Relaxed point defects in ScHf3N4 (Pm-3m)

Each is one defect in a periodic cell, named by the atoms that it adds and removes. Nearby atoms may have rearranged, and its site needn't be the most stable one. Unless it was free, the lattice is the bulk crystal's, which may come from another functional.

F in place of one N atom (FHf27N35Sc9), relaxed in PBEsol:
72
Lattice="0 -4.488 -8.9759 -8.9759 0 4.488 -4.488 8.9759 0" pbc="T T T"
Hf -4.499 -2.253 -6.723
N -2.242 -2.247 -6.726
N -4.488 0 -6.732
Hf -2.241 -0.002 -6.712
N -6.734 2.247 -6.738
Hf -4.477 2.253 -6.741
N -8.993 4.487 -6.722
Hf -6.732 4.488 -6.732
N -4.471 4.489 -6.742
N -8.957 -2.258 -4.486
N -4.503 -2.252 -4.488
Hf -2.244 -2.234 -4.489
N -0.001 -2.242 -4.489
Hf -6.73 -2.071 -4.496
Sc -8.976 0 -4.488
N -6.727 0.021 -4.483
Sc -4.475 0.003 -4.489
N -2.246 -0.002 -4.482
Hf -11.222 2.071 -4.48
Hf -6.731 2.226 -4.492
N -4.487 2.244 -4.482
Hf -2.242 2.223 -4.489
N -8.995 2.258 -4.49
F -11.22 4.488 -4.488
Sc -8.854 4.491 -4.488
N -6.728 4.483 -4.487
Sc -4.519 4.488 -4.483
Hf -8.964 -2.253 -2.252
N -6.733 -2.262 -2.263
N -11.22 2.253 -2.251
Hf -8.988 2.251 -2.254
N -8.992 4.488 -2.252
Hf -8.989 6.724 -2.251
N -8.979 -0.001 -2.244
Hf -6.733 0.004 -2.217
N -4.487 0.007 -2.248
Hf -2.244 -0.007 -2.247
Hf -4.488 2.244 -2.244
N -2.246 2.238 -2.245
N -6.73 2.25 -2.243
Hf -6.732 4.495 -2.241
N -4.489 4.48 -2.24
N -6.732 6.732 -2.244
Hf -4.475 6.74 -2.237
Hf -11.218 4.485 -2.073
Sc -8.995 -0.004 -0.003
N -6.728 0.006 -0.017
Sc -4.457 0 -0.005
N -2.248 0.005 -0.001
Sc -0.122 -0.003 0
N -8.976 2.244 0
N -4.489 2.244 -0.006
Hf -6.734 2.265 0.001
Hf -2.245 2.262 0.004
N -11.224 4.481 0.017
Sc -8.957 4.492 0.003
N -6.729 4.49 -0.006
Sc -4.501 4.485 0.001
N -2.249 4.467 -0.005
Hf -11.22 6.732 0
N -8.975 6.73 0.001
Hf -6.732 6.721 0.001
N -4.473 6.74 0
Hf -6.734 0.003 2.073
Hf -11.219 4.484 2.217
N -8.973 4.489 2.244
Hf -6.735 4.49 2.224
N -8.96 0 2.252
Hf -8.964 2.237 2.254
N -6.732 2.235 2.251
N -11.219 6.75 2.263
Hf -8.988 6.741 2.252
